Relaxed structures from a DFT study of interstitial C at the coincidence interface of IrAl(110) with Ta-terminated WC-type TaN(0001)

They can include metastable forms and reference structures, such as a clean host or a free molecule. Learned potentials proposed many of the starting structures, and made any amorphous part.

A periodic cell (Al54CIr54N48Ta64), relaxed in r2SCAN with the first 50 atoms held:
221
Lattice="8.9807 4.2335 0 -8.9807 8.4671 0 -0.5475 1.3397 24.128" pbc="T T T"
Ir -3.8 4.729 0.184
Ir -0.781 4.679 0.174
Ir 2.305 4.663 0.249
Al 0.721 6.828 0.224
Al 3.76 6.801 0.234
Al -5.242 6.853 0.241
Al -2.272 6.851 0.223
Ir -0.743 9.007 0.238
Ir 2.211 8.989 0.209
Al -2.178 2.548 0.258
Al 0.869 2.566 0.292
Al 3.873 2.607 0.28
Ir 5.349 4.683 0.311
Ir 8.356 4.711 0.299
Ir -6.637 8.971 0.268
Ir -3.69 8.994 0.253
Al -2.155 11.092 0.263
Al 0.787 11.089 0.253
N 6.431 4.882 20.532
N 3.621 5.139 20.525
N 0.834 5.423 20.512
N -1.95 5.707 20.502
N -4.744 5.977 20.511
N 5.324 7.54 20.527
N 2.542 7.819 20.501
N -0.244 8.087 20.492
N -3.048 8.346 20.498
N -5.87 8.606 20.514
N 1.433 10.465 20.53
N -1.383 10.711 20.544
N 0.279 13.097 20.529
N 1.943 2.751 20.558
N -0.867 3.027 20.556
N -4.211 10.957 20.553
Ta -1.684 7.385 21.946
Ta 0.398 1.987 22.042
Ta 4.907 4.146 22.007
Ta 2.093 4.402 21.99
Ta -0.686 4.708 21.983
Ta -3.432 4.993 21.979
Ta 6.559 6.486 22.028
Ta 3.816 6.78 21.996
Ta 1.089 7.094 21.966
Ta -4.498 7.653 21.966
Ta -7.346 7.911 21.991
Ta 2.78 9.493 21.986
Ta -0.026 9.739 22.005
Ta -2.857 9.975 22.02
Ta -5.717 10.211 22.03
Ta -1.227 12.38 22.002
Al -2.209 4.722 2.297
Al 0.796 4.726 2.304
Al 0.799 8.97 2.342
Al 3.78 8.961 2.319
Ir -0.678 2.61 2.401
Ir 2.33 2.608 2.43
Al 3.809 4.733 2.352
Al 6.817 4.737 2.391
Ir -0.707 6.847 2.362
Ir 2.287 6.848 2.362
Ir 5.293 6.848 2.381
Ir -6.673 6.868 2.415
Ir -3.692 6.86 2.384
Al -8.148 8.974 2.404
Al -5.159 8.977 2.392
Al -2.179 8.976 2.369
Ir -0.673 11.097 2.445
Ir -3.657 11.083 2.451
Al -2.166 2.641 4.485
Al 0.832 2.645 4.502
Al 3.832 2.646 4.521
Ir -3.662 4.754 4.467
Ir -0.669 4.753 4.467
Ir 2.324 4.761 4.484
Ir 5.322 4.762 4.513
Ir 8.316 4.764 4.531
Al -5.159 6.872 4.491
Al -2.164 6.868 4.467
Al 0.827 6.869 4.462
Al 3.818 6.872 4.47
Ir -6.649 8.995 4.527
Ir -3.653 8.988 4.513
Ir -0.661 8.986 4.493
Ir 2.325 8.988 4.475
Al -2.158 11.113 4.528
Al 0.831 11.11 4.515
Ir -0.651 2.659 6.613
Ir 2.339 2.672 6.617
Al -2.14 4.774 6.577
Al 0.846 4.78 6.59
Al 3.836 4.782 6.612
Al 6.829 4.777 6.64
Ir -6.634 6.892 6.602
Ir -3.631 6.893 6.576
Ir -0.642 6.893 6.572
Ir 2.348 6.902 6.579
Ir 5.34 6.888 6.593
Al -8.14 9.012 6.634
Al -5.141 9.015 6.616
Al -2.122 9.015 6.592
Al 0.859 9.014 6.599
Al 3.851 9.01 6.58
Ir -3.644 11.136 6.634
Ir -0.647 11.131 6.634
Ir -3.606 4.794 8.657
Ir -0.63 4.811 8.677
Ir 2.35 4.83 8.689
Ir 5.338 4.803 8.74
Al -5.084 6.915 8.697
Al -2.1 6.912 8.708
Al 0.88 6.927 8.709
Al 3.866 6.923 8.725
Ir -6.633 9.028 8.702
Ir -3.587 9.037 8.663
Ir -0.611 9.025 8.692
Ir 2.386 9.028 8.681
Al -2.136 2.685 8.753
Al 0.84 2.682 8.767
Al 3.814 2.696 8.787
Ir 8.334 4.799 8.752
Al 0.864 11.149 8.784
Al -2.139 11.155 8.809
Al -4.947 9.113 10.687
Ir -6.486 6.87 10.77
Ir -3.53 6.918 10.786
Ir -0.55 6.968 10.842
Al -2.055 9.02 10.837
Al 0.962 9.067 10.827
Al 3.952 9.056 10.843
Ir -0.688 2.759 10.895
Ir 2.229 2.834 10.877
Al -2.097 4.847 10.861
Al 0.831 4.87 10.868
Al 3.8 4.867 10.883
Al 6.805 4.854 10.893
Ir 2.395 6.983 10.859
Ir 5.344 6.99 10.873
Al -8.123 9.05 10.896
Ir -0.663 11.139 10.899
Ir -3.71 11.198 10.932
C -6.16 8.495 12.018
Ta -3.519 4.921 13.239
Ta 6.667 6.524 13.242
Ta 3.827 6.749 13.227
Ta 0.968 6.988 13.215
Ta -1.881 7.239 13.216
Ta 2.612 9.397 13.246
Ta -5.71 10.223 13.222
Ta 0.483 2.052 13.275
Ta 5.019 4.182 13.291
Ta 2.195 4.428 13.261
Ta -0.666 4.693 13.253
Ta -4.67 7.518 13.269
Ta -0.178 9.655 13.259
Ta -2.937 9.985 13.266
Ta -1.18 12.363 13.301
Ta -7.474 7.808 13.373
N 1.972 2.764 14.726
N -0.84 3.018 14.716
N 3.655 5.136 14.743
N 0.832 5.393 14.726
N -2 5.651 14.719
N -4.82 5.905 14.732
N 5.317 7.497 14.705
N 2.493 7.746 14.694
N -0.331 8.01 14.697
N -3.127 8.294 14.713
N -1.43 10.692 14.739
N -4.22 10.964 14.725
N 6.46 4.882 14.76
N -5.927 8.566 14.757
N -8.719 8.857 14.796
N 1.356 10.377 14.763
Ta 0.462 2.05 16.187
Ta 4.951 4.163 16.186
Ta 2.147 4.425 16.174
Ta -0.667 4.688 16.161
Ta -3.48 4.947 16.157
Ta 6.634 6.544 16.175
Ta 3.825 6.802 16.162
Ta 1.012 7.061 16.153
Ta -1.801 7.327 16.154
Ta -4.604 7.594 16.172
Ta -7.408 7.859 16.21
Ta 2.693 9.437 16.165
Ta -0.117 9.705 16.174
Ta -2.918 9.977 16.172
Ta -5.716 10.25 16.177
Ta -1.228 12.365 16.199
N 1.956 2.76 17.639
N -0.853 3.024 17.635
N 6.444 4.878 17.645
N 3.638 5.139 17.634
N 0.831 5.402 17.62
N -1.975 5.666 17.613
N -4.781 5.931 17.618
N 5.321 7.52 17.624
N 2.517 7.783 17.614
N -0.289 8.048 17.61
N -3.095 8.316 17.616
N -5.901 8.584 17.634
N 1.393 10.428 17.63
N -1.415 10.697 17.634
N -4.22 10.962 17.636
N -8.711 8.85 17.651
Ta 0.458 2.055 19.101
Ta 4.948 4.167 19.098
Ta 2.142 4.431 19.087
Ta -0.66 4.699 19.077
Ta -3.461 4.968 19.072
Ta 6.632 6.552 19.092
Ta 3.831 6.817 19.077
Ta 1.032 7.086 19.063
Ta -1.769 7.353 19.059
Ta -4.575 7.618 19.073
Ta -7.387 7.882 19.095
Ta 2.719 9.469 19.075
Ta -0.087 9.735 19.081
Ta -2.896 9.996 19.087
Ta -5.708 10.258 19.095
Ta -1.222 12.375 19.102

A periodic cell (Al54CIr54N48Ta64), relaxed in r2SCAN with the first 50 atoms held:
221
Lattice="8.9807 4.2335 0 -8.9807 8.4671 0 -0.5475 1.3397 24.128" pbc="T T T"
Ir -3.8 4.729 0.184
Ir -0.781 4.679 0.174
Ir 2.305 4.663 0.249
Al 0.721 6.828 0.224
Al 3.76 6.801 0.234
Al -5.242 6.853 0.241
Al -2.272 6.851 0.223
Ir -0.743 9.007 0.238
Ir 2.211 8.989 0.209
Al -2.178 2.548 0.258
Al 0.869 2.566 0.292
Al 3.873 2.607 0.28
Ir 5.349 4.683 0.311
Ir 8.356 4.711 0.299
Ir -6.637 8.971 0.268
Ir -3.69 8.994 0.253
Al -2.155 11.092 0.263
Al 0.787 11.089 0.253
N 6.431 4.882 20.532
N 3.621 5.139 20.525
N 0.834 5.423 20.512
N -1.95 5.707 20.502
N -4.744 5.977 20.511
N 5.324 7.54 20.527
N 2.542 7.819 20.501
N -0.244 8.087 20.492
N -3.048 8.346 20.498
N -5.87 8.606 20.514
N 1.433 10.465 20.53
N -1.383 10.711 20.544
N 0.279 13.097 20.529
N 1.943 2.751 20.558
N -0.867 3.027 20.556
N -4.211 10.957 20.553
Ta -1.684 7.385 21.946
Ta 0.398 1.987 22.042
Ta 4.907 4.146 22.007
Ta 2.093 4.402 21.99
Ta -0.686 4.708 21.983
Ta -3.432 4.993 21.979
Ta 6.559 6.486 22.028
Ta 3.816 6.78 21.996
Ta 1.089 7.094 21.966
Ta -4.498 7.653 21.966
Ta -7.346 7.911 21.991
Ta 2.78 9.493 21.986
Ta -0.026 9.739 22.005
Ta -2.857 9.975 22.02
Ta -5.717 10.211 22.03
Ta -1.227 12.38 22.002
Al -2.231 4.683 2.297
Al 0.775 4.686 2.301
Al 0.775 8.929 2.345
Al 3.758 8.921 2.318
Ir -0.698 2.567 2.4
Ir 2.308 2.561 2.43
Al 3.79 4.69 2.351
Al 6.798 4.692 2.392
Ir -6.695 6.824 2.421
Ir -3.716 6.819 2.389
Ir -0.73 6.807 2.363
Ir 2.266 6.806 2.364
Ir 5.272 6.807 2.382
Al -8.168 8.928 2.408
Al -5.181 8.932 2.398
Al -2.203 8.933 2.374
Ir -0.696 11.051 2.448
Ir -3.68 11.037 2.453
Al -2.206 2.567 4.479
Al 0.792 2.563 4.501
Al 3.788 2.562 4.524
Ir -3.708 4.685 4.47
Ir -0.712 4.681 4.461
Ir 2.283 4.676 4.479
Ir 5.278 4.684 4.51
Ir 8.274 4.684 4.53
Al -5.204 6.8 4.51
Al -2.216 6.796 4.481
Al 0.783 6.795 4.456
Al 3.777 6.798 4.464
Ir -6.692 8.913 4.541
Ir -3.703 8.91 4.529
Ir -0.71 8.912 4.502
Ir 2.282 8.917 4.482
Al -2.202 11.031 4.53
Al 0.79 11.034 4.528
Ir 2.28 2.547 6.629
Ir -0.71 2.552 6.596
Al -2.198 4.676 6.568
Al 0.791 4.67 6.575
Al 3.775 4.673 6.602
Al 6.764 4.674 6.626
Ir -6.7 6.789 6.64
Ir -3.707 6.792 6.611
Ir -0.702 6.792 6.567
Ir 2.286 6.79 6.562
Ir 5.28 6.793 6.58
Al -8.202 8.901 6.649
Al -2.214 8.906 6.623
Al 0.788 8.912 6.595
Al 3.786 8.912 6.589
Ir -3.712 11.023 6.639
Ir -0.721 11.026 6.638
Al -5.207 8.9 6.661
Ir -0.69 4.666 8.646
Al -2.21 2.562 8.732
Ir -3.679 4.673 8.661
Ir 2.281 4.678 8.678
Ir 5.256 4.684 8.715
Ir 8.233 4.677 8.739
Al -2.156 6.783 8.693
Al 0.815 6.783 8.694
Al 3.791 6.783 8.694
Ir -3.706 8.9 8.74
Ir -0.702 8.9 8.691
Ir 2.295 8.893 8.676
Al 0.771 2.549 8.759
Al 3.75 2.539 8.788
Al -5.204 6.788 8.84
Ir -6.728 8.886 8.771
Al -2.248 11.014 8.803
Al 0.736 11.015 8.801
Al 3.82 8.801 10.698
Al -2.114 4.668 10.829
Ir -3.422 6.77 10.837
Ir -0.582 6.771 10.796
Ir 2.341 6.796 10.841
Al 0.818 8.855 10.808
Ir -0.749 2.604 10.876
Ir 2.198 2.604 10.897
Al 0.79 4.684 10.86
Al 3.728 4.689 10.873
Al 6.682 4.696 10.891
Ir 5.284 6.825 10.87
Al -8.307 8.938 10.907
Al -5.234 8.889 10.883
Al -2.143 8.892 10.853
Ir -3.825 11.049 10.926
Ir -0.867 11.038 10.94
Ir 2.041 11.027 10.951
C -5.043 6.099 11.896
Ta -0.669 4.713 13.243
Ta -3.527 4.965 13.22
Ta 6.678 6.55 13.228
Ta 3.812 6.765 13.226
Ta 0.952 7.021 13.199
Ta -1.843 7.311 13.23
Ta 0.533 2.082 13.254
Ta 5.041 4.228 13.281
Ta 2.191 4.472 13.26
Ta -4.59 7.625 13.313
Ta -7.338 7.928 13.313
Ta 2.655 9.439 13.274
Ta -0.101 9.764 13.254
Ta -2.852 10.044 13.257
Ta -5.633 10.299 13.259
Ta -1.124 12.436 13.303
N 1.996 2.801 14.726
N -0.825 3.046 14.71
N 3.668 5.172 14.739
N 0.835 5.429 14.719
N -1.993 5.685 14.713
N -4.793 5.95 14.739
N 5.332 7.533 14.694
N 2.51 7.781 14.701
N -0.294 8.072 14.688
N -3.072 8.356 14.739
N 1.406 10.469 14.748
N -1.381 10.752 14.741
N -4.178 11.019 14.734
N 6.492 4.922 14.752
N -5.871 8.636 14.774
N -8.661 8.896 14.766
Ta 1.029 7.096 16.148
Ta 0.483 2.083 16.181
Ta 4.975 4.199 16.181
Ta 2.16 4.458 16.168
Ta -0.655 4.717 16.155
Ta -3.461 4.976 16.155
Ta 6.652 6.576 16.168
Ta 3.841 6.834 16.158
Ta -1.774 7.363 16.154
Ta -4.572 7.635 16.185
Ta -7.374 7.902 16.196
Ta 2.713 9.475 16.172
Ta -0.086 9.747 16.168
Ta -2.886 10.02 16.175
Ta -5.689 10.288 16.184
Ta -1.197 12.402 16.193
N 1.969 2.784 17.638
N -0.84 3.046 17.631
N 6.461 4.9 17.641
N 3.65 5.161 17.631
N 0.842 5.424 17.616
N -1.962 5.689 17.612
N -4.764 5.955 17.619
N 5.334 7.542 17.621
N 2.53 7.805 17.614
N -0.272 8.075 17.608
N -3.074 8.345 17.62
N -5.882 8.61 17.639
N -8.691 8.874 17.645
N 1.411 10.458 17.629
N -1.393 10.725 17.632
N -4.2 10.989 17.638
Ta 0.466 2.068 19.099
Ta 4.957 4.181 19.096
Ta 2.148 4.444 19.084
Ta -0.653 4.711 19.074
Ta -3.453 4.979 19.071
Ta 6.64 6.564 19.09
Ta 3.838 6.829 19.076
Ta 1.04 7.098 19.061
Ta -1.759 7.366 19.058
Ta -4.565 7.631 19.076
Ta -7.378 7.895 19.093
Ta 2.727 9.482 19.075
Ta -0.076 9.748 19.08
Ta -2.885 10.011 19.088
Ta -5.7 10.272 19.096
Ta -1.212 12.388 19.099

A slab (Al54CIr54N48Ta64), relaxed in r2SCAN with the first 50 atoms held:
221
Lattice="8.9807 4.2335 0 -8.9807 8.4671 0 0 0 34.85" pbc="T T F"
N -1.95 5.707 13.745
N 2.542 7.819 13.743
N -0.244 8.087 13.735
N -3.048 8.346 13.741
N 0.279 0.396 13.771
N 4.77 2.49 13.796
N 1.943 2.751 13.801
N -0.867 3.027 13.798
N 6.431 4.882 13.774
N 3.621 5.139 13.768
N 0.834 5.423 13.755
N -4.744 5.977 13.754
N 5.324 7.54 13.77
N -5.87 8.606 13.757
N 1.433 10.465 13.773
N -1.383 10.711 13.787
Ta 7.754 3.913 15.245
Ta 4.907 4.146 15.25
Ta 2.093 4.402 15.232
Ta -0.686 4.708 15.226
Ta -3.432 4.993 15.222
Ta 3.816 6.78 15.239
Ta 1.089 7.094 15.209
Ta -1.684 7.385 15.189
Ta -4.498 7.653 15.209
Ta -7.346 7.911 15.234
Ta 2.78 9.493 15.228
Ta -0.026 9.739 15.248
Ta 3.264 1.744 15.273
Ta 0.398 1.987 15.285
Ta 6.559 6.486 15.271
Ta -2.857 9.975 15.262
Ir -1.328 6.019 17.545
Ir 1.797 1.844 17.639
Al -2.725 3.888 17.629
Al 6.279 3.965 17.634
Ir 1.757 6.003 17.62
Ir -4.348 6.069 17.555
Al 3.213 8.14 17.605
Al -5.789 8.193 17.612
Al -2.82 8.19 17.594
Al 0.174 8.168 17.595
Ir -4.238 10.334 17.624
Ir -1.291 10.347 17.609
Ir 1.663 10.329 17.58
Al 0.239 12.428 17.623
Ir -1.173 1.817 17.67
Al 0.322 3.906 17.663
Al 3.326 3.947 17.651
Ir 4.801 6.023 17.682
Ta 0.598 6.627 4.909
C 1.69 8.091 5.564
Ta 3.282 1.831 6.506
Ta 0.454 2.079 6.513
Ta -2.396 2.348 6.504
Ta 7.757 3.892 6.502
Ta 4.931 4.215 6.496
Ta 2.057 4.499 6.526
Ta -0.649 4.71 6.53
Ta -3.488 4.965 6.519
Ta 3.55 6.94 6.491
Ta -1.683 7.34 6.52
Ta -4.537 7.671 6.508
Ta -7.393 7.899 6.507
Ta 0 9.509 6.467
Ta 2.748 9.568 6.544
Ta -2.841 9.991 6.5
N 0.274 0.39 7.977
N 4.771 2.526 7.96
N 1.955 2.766 7.981
N -0.863 3.006 7.986
N 6.438 4.891 7.965
N 3.618 5.183 7.974
N -1.958 5.687 8.003
N -4.73 5.985 8.009
N 5.323 7.554 7.972
N -0.308 8.103 8.044
N -3.084 8.354 7.98
N -5.888 8.615 7.972
N 1.416 10.463 7.997
N -1.393 10.707 7.954
N 0.819 5.33 8.062
N 2.596 7.865 8.094
Ta 1.042 7.09 9.333
Ta 3.277 1.805 9.412
Ta 0.463 2.052 9.419
Ta -2.341 2.323 9.411
Ta 7.763 3.913 9.406
Ta 4.954 4.186 9.406
Ta 2.15 4.434 9.419
Ta -0.65 4.695 9.422
Ta -3.445 4.982 9.419
Ta 3.848 6.836 9.415
Ta -1.765 7.368 9.409
Ta -4.569 7.637 9.413
Ta -7.384 7.891 9.412
Ta 2.736 9.487 9.431
Ta -0.088 9.742 9.4
Ta -2.895 10.015 9.406
N -0.263 8.073 10.85
N 0.279 0.391 10.876
N 4.773 2.514 10.872
N 1.961 2.767 10.881
N -0.848 3.027 10.882
N 6.452 4.886 10.875
N 3.649 5.152 10.881
N 0.843 5.418 10.867
N -1.958 5.689 10.876
N -4.756 5.963 10.877
N 5.336 7.537 10.878
N 2.533 7.805 10.864
N -3.076 8.345 10.865
N -5.888 8.604 10.871
N 1.41 10.461 10.877
N -1.397 10.719 10.868
Ta 3.278 1.8 12.334
Ta 0.463 2.059 12.34
Ta -2.343 2.324 12.334
Ta 7.765 3.916 12.333
Ta 4.953 4.176 12.334
Ta 2.147 4.438 12.327
Ta -0.652 4.706 12.322
Ta -3.451 4.979 12.321
Ta 3.838 6.826 12.321
Ta 1.041 7.096 12.293
Ta -1.757 7.366 12.302
Ta -4.566 7.632 12.316
Ta -7.381 7.892 12.329
Ta 2.727 9.483 12.32
Ta -0.077 9.747 12.317
Ta -2.888 10.009 12.326
Al -5.768 6.038 19.7
Al -2.776 6.035 19.68
Al 0.229 6.04 19.684
Al 3.242 6.046 19.731
Ir -1.275 8.158 19.735
Ir 1.72 8.159 19.738
Al -2.746 10.283 19.748
Al 0.231 10.278 19.723
Al 0.267 1.815 19.779
Al 3.255 1.817 19.769
Ir -1.245 3.923 19.772
Ir 1.762 3.918 19.798
Ir 4.756 3.924 19.818
Ir 7.74 3.936 19.812
Al 6.251 6.048 19.768
Ir -7.24 8.175 19.785
Ir -4.259 8.169 19.756
Ir 4.725 8.161 19.755
Ir -4.253 6.044 21.843
Ir -1.258 6.045 21.839
Ir -1.248 1.817 21.889
Ir 1.748 1.81 21.891
Al -2.753 3.933 21.869
Al 0.247 3.933 21.881
Al 3.246 3.929 21.896
Al 6.239 3.926 21.9
Ir 1.737 6.047 21.852
Ir 4.735 6.05 21.875
Al -5.743 8.156 21.88
Al -2.754 8.154 21.865
Al 0.237 8.155 21.856
Al 3.23 8.161 21.859
Ir -4.24 10.269 21.884
Ir -1.251 10.268 21.868
Ir 1.737 10.273 21.852
Al 0.248 12.392 21.893
Al 0.247 1.811 24.011
Al 3.242 1.807 24.011
Ir -1.253 3.932 23.967
Ir 1.742 3.93 23.974
Ir 4.737 3.926 23.98
Ir 7.731 3.923 23.98
Al -5.743 6.041 23.989
Al -2.751 6.043 23.984
Al 0.241 6.045 23.986
Al 3.235 6.046 23.995
Al 6.231 6.046 24.006
Ir -7.238 8.155 23.975
Ir -4.246 8.154 23.968
Ir -1.253 8.156 23.96
Ir 1.738 8.16 23.957
Ir 4.732 8.164 23.961
Al -2.747 10.272 24.006
Al 0.245 10.272 23.997
Ir -4.246 6.041 26.04
Ir -1.253 6.043 26.039
Ir 1.739 6.045 26.041
Ir 4.733 6.044 26.047
Ir -1.251 10.273 26.048
Ir 1.742 10.273 26.043
Ir -1.253 1.81 26.051
Ir 1.742 1.808 26.053
Al -2.751 3.928 26.139
Al 0.243 3.928 26.143
Al 3.238 3.927 26.148
Al -5.742 8.156 26.145
Al -2.749 8.156 26.141
Al 0.244 8.158 26.137
Al 3.237 8.16 26.137
Ir -4.244 10.273 26.053
Al 0.246 12.391 26.149
Al 6.232 3.925 26.15
Ir -1.254 3.926 28.124
Ir 1.739 3.926 28.127
Ir 4.734 3.925 28.13
Ir 7.729 3.924 28.13
Ir -7.238 8.156 28.129
Ir -4.245 8.156 28.127
Ir -1.251 8.157 28.123
Ir 1.741 8.158 28.122
Ir 4.734 8.159 28.123
Al -5.742 6.04 28.344
Al -2.749 6.041 28.341
Al 0.243 6.042 28.342
Al 3.236 6.043 28.345
Al 6.23 6.043 28.348
Al 0.246 10.274 28.348
Al 0.244 1.809 28.35
Al 3.239 1.808 28.351
Al -2.748 10.274 28.35

A slab (Al54Ir54N48Ta64), relaxed in r2SCAN with the first 50 atoms held:
220
Lattice="8.9807 4.2335 0 -8.9807 8.4671 0 0 0 34.85" pbc="T T F"
N -1.95 5.707 13.745
N 2.542 7.819 13.743
N -0.244 8.087 13.735
N -3.048 8.346 13.741
N 0.279 0.396 13.771
N 4.77 2.49 13.796
N 1.943 2.751 13.801
N -0.867 3.027 13.798
N 6.431 4.882 13.774
N 3.621 5.139 13.768
N 0.834 5.423 13.755
N -4.744 5.977 13.754
N 5.324 7.54 13.77
N -5.87 8.606 13.757
N 1.433 10.465 13.773
N -1.383 10.711 13.787
Ta 7.754 3.913 15.245
Ta 4.907 4.146 15.25
Ta 2.093 4.402 15.232
Ta -0.686 4.708 15.226
Ta -3.432 4.993 15.222
Ta 3.816 6.78 15.239
Ta 1.089 7.094 15.209
Ta -1.684 7.385 15.189
Ta -4.498 7.653 15.209
Ta -7.346 7.911 15.234
Ta 2.78 9.493 15.228
Ta -0.026 9.739 15.248
Ta 3.264 1.744 15.273
Ta 0.398 1.987 15.285
Ta 6.559 6.486 15.271
Ta -2.857 9.975 15.262
Ir -1.328 6.019 17.545
Ir 1.797 1.844 17.639
Al -2.725 3.888 17.629
Al 6.279 3.965 17.634
Ir 1.757 6.003 17.62
Ir -4.348 6.069 17.555
Al 3.213 8.14 17.605
Al -5.789 8.193 17.612
Al -2.82 8.19 17.594
Al 0.174 8.168 17.595
Ir -4.238 10.334 17.624
Ir -1.291 10.347 17.609
Ir 1.663 10.329 17.58
Al 0.239 12.428 17.623
Ir -1.173 1.817 17.67
Al 0.322 3.906 17.663
Al 3.326 3.947 17.651
Ir 4.801 6.023 17.682
Ta 1.023 7.058 5.267
Ta 3.272 1.811 6.504
Ta 0.47 2.094 6.51
Ta -2.347 2.355 6.504
Ta 7.765 3.919 6.509
Ta 4.947 4.205 6.505
Ta 2.092 4.541 6.527
Ta -0.58 4.787 6.516
Ta -3.464 4.986 6.507
Ta 3.728 6.88 6.533
Ta -1.65 7.386 6.522
Ta -4.56 7.619 6.5
Ta -7.39 7.866 6.501
Ta 2.688 9.386 6.517
Ta -0.073 9.63 6.519
Ta -2.869 9.998 6.514
N 0.281 0.391 7.972
N 4.767 2.522 7.97
N 1.963 2.768 7.98
N -0.845 3.032 7.977
N 6.449 4.899 7.974
N 3.637 5.171 8
N -1.947 5.699 7.993
N -4.755 5.962 7.973
N 5.342 7.552 7.978
N -3.086 8.346 7.969
N -5.891 8.598 7.966
N 1.409 10.447 7.993
N -1.404 10.724 7.976
N 0.831 5.351 8.075
N 2.585 7.849 8.07
N -0.315 8.115 8.061
Ta 1.039 7.093 9.349
Ta 3.277 1.8 9.41
Ta 0.47 2.056 9.415
Ta -2.333 2.331 9.412
Ta 7.766 3.918 9.412
Ta 4.96 4.184 9.413
Ta 2.153 4.436 9.423
Ta -0.648 4.701 9.418
Ta -3.446 4.983 9.408
Ta 3.848 6.836 9.419
Ta -1.768 7.369 9.408
Ta -4.573 7.627 9.402
Ta -7.384 7.886 9.407
Ta 2.73 9.48 9.414
Ta -0.091 9.743 9.413
Ta -2.9 10.013 9.412
N 0.282 0.392 10.874
N 4.771 2.513 10.874
N 1.963 2.767 10.881
N -0.844 3.031 10.88
N 6.454 4.89 10.877
N 3.651 5.152 10.885
N 0.844 5.418 10.87
N -1.96 5.688 10.873
N -4.758 5.96 10.867
N 5.339 7.54 10.875
N 2.532 7.806 10.865
N -0.265 8.072 10.857
N -3.081 8.343 10.864
N -5.888 8.6 10.866
N 1.413 10.46 10.877
N -1.4 10.721 10.874
Ta 3.278 1.799 12.334
Ta 0.464 2.06 12.339
Ta -2.342 2.326 12.334
Ta 7.766 3.917 12.335
Ta 4.954 4.176 12.337
Ta 2.148 4.438 12.329
Ta -0.652 4.706 12.321
Ta -3.452 4.979 12.318
Ta 3.838 6.827 12.322
Ta 1.041 7.096 12.296
Ta -1.758 7.365 12.303
Ta -4.567 7.631 12.313
Ta -7.381 7.891 12.327
Ta 2.728 9.482 12.317
Ta -0.077 9.747 12.32
Ta -2.889 10.008 12.328
Al -5.768 6.038 19.7
Al -2.776 6.036 19.68
Al 0.229 6.041 19.684
Al 3.242 6.046 19.731
Ir -1.275 8.158 19.735
Ir 1.72 8.159 19.738
Al -2.746 10.283 19.748
Al 0.231 10.278 19.723
Al 0.267 1.815 19.779
Al 3.255 1.817 19.769
Ir -1.245 3.923 19.772
Ir 1.762 3.918 19.798
Ir 4.756 3.924 19.818
Ir 7.74 3.937 19.812
Al 6.251 6.048 19.768
Ir -7.24 8.175 19.785
Ir -4.259 8.169 19.756
Ir 4.725 8.161 19.755
Ir -4.253 6.044 21.843
Ir -1.258 6.045 21.839
Ir -1.248 1.817 21.889
Ir 1.748 1.81 21.891
Al -2.753 3.933 21.869
Al 0.247 3.933 21.881
Al 3.246 3.929 21.896
Al 6.239 3.927 21.9
Ir 1.737 6.047 21.852
Ir 4.735 6.051 21.875
Al -5.743 8.156 21.88
Al -2.754 8.154 21.865
Al 0.237 8.155 21.856
Al 3.23 8.161 21.859
Ir -4.24 10.269 21.884
Ir -1.251 10.268 21.868
Ir 1.737 10.273 21.852
Al 0.248 12.392 21.893
Al 0.247 1.811 24.011
Al 3.241 1.807 24.011
Ir -1.254 3.932 23.967
Ir 1.742 3.93 23.974
Ir 4.737 3.926 23.98
Ir 7.731 3.923 23.98
Al -5.744 6.041 23.989
Al -2.751 6.043 23.984
Al 0.241 6.045 23.986
Al 3.235 6.047 23.995
Al 6.231 6.046 24.006
Ir -7.238 8.155 23.975
Ir -4.246 8.154 23.968
Ir -1.253 8.156 23.96
Ir 1.738 8.16 23.957
Ir 4.732 8.164 23.961
Al -2.747 10.272 24.006
Al 0.245 10.272 23.997
Ir -4.246 6.041 26.04
Ir -1.253 6.043 26.039
Ir 1.739 6.045 26.041
Ir 4.733 6.045 26.047
Ir -1.251 10.273 26.048
Ir 1.742 10.273 26.043
Ir -1.253 1.81 26.051
Ir 1.742 1.808 26.053
Al -2.751 3.928 26.14
Al 0.243 3.928 26.143
Al 3.238 3.927 26.148
Al -5.742 8.156 26.145
Al -2.749 8.156 26.141
Al 0.244 8.158 26.137
Al 3.237 8.16 26.137
Ir -4.244 10.273 26.053
Al 0.246 12.391 26.149
Al 6.232 3.925 26.15
Ir -1.254 3.926 28.124
Ir 1.739 3.926 28.127
Ir 4.734 3.925 28.13
Ir 7.729 3.924 28.131
Ir -7.238 8.156 28.129
Ir -4.245 8.156 28.127
Ir -1.251 8.157 28.123
Ir 1.741 8.158 28.122
Ir 4.734 8.159 28.123
Al -5.742 6.04 28.344
Al -2.749 6.041 28.341
Al 0.243 6.042 28.342
Al 3.236 6.043 28.345
Al 6.23 6.043 28.348
Al 0.246 10.274 28.348
Al 0.244 1.808 28.35
Al 3.239 1.808 28.351
Al -2.748 10.274 28.35
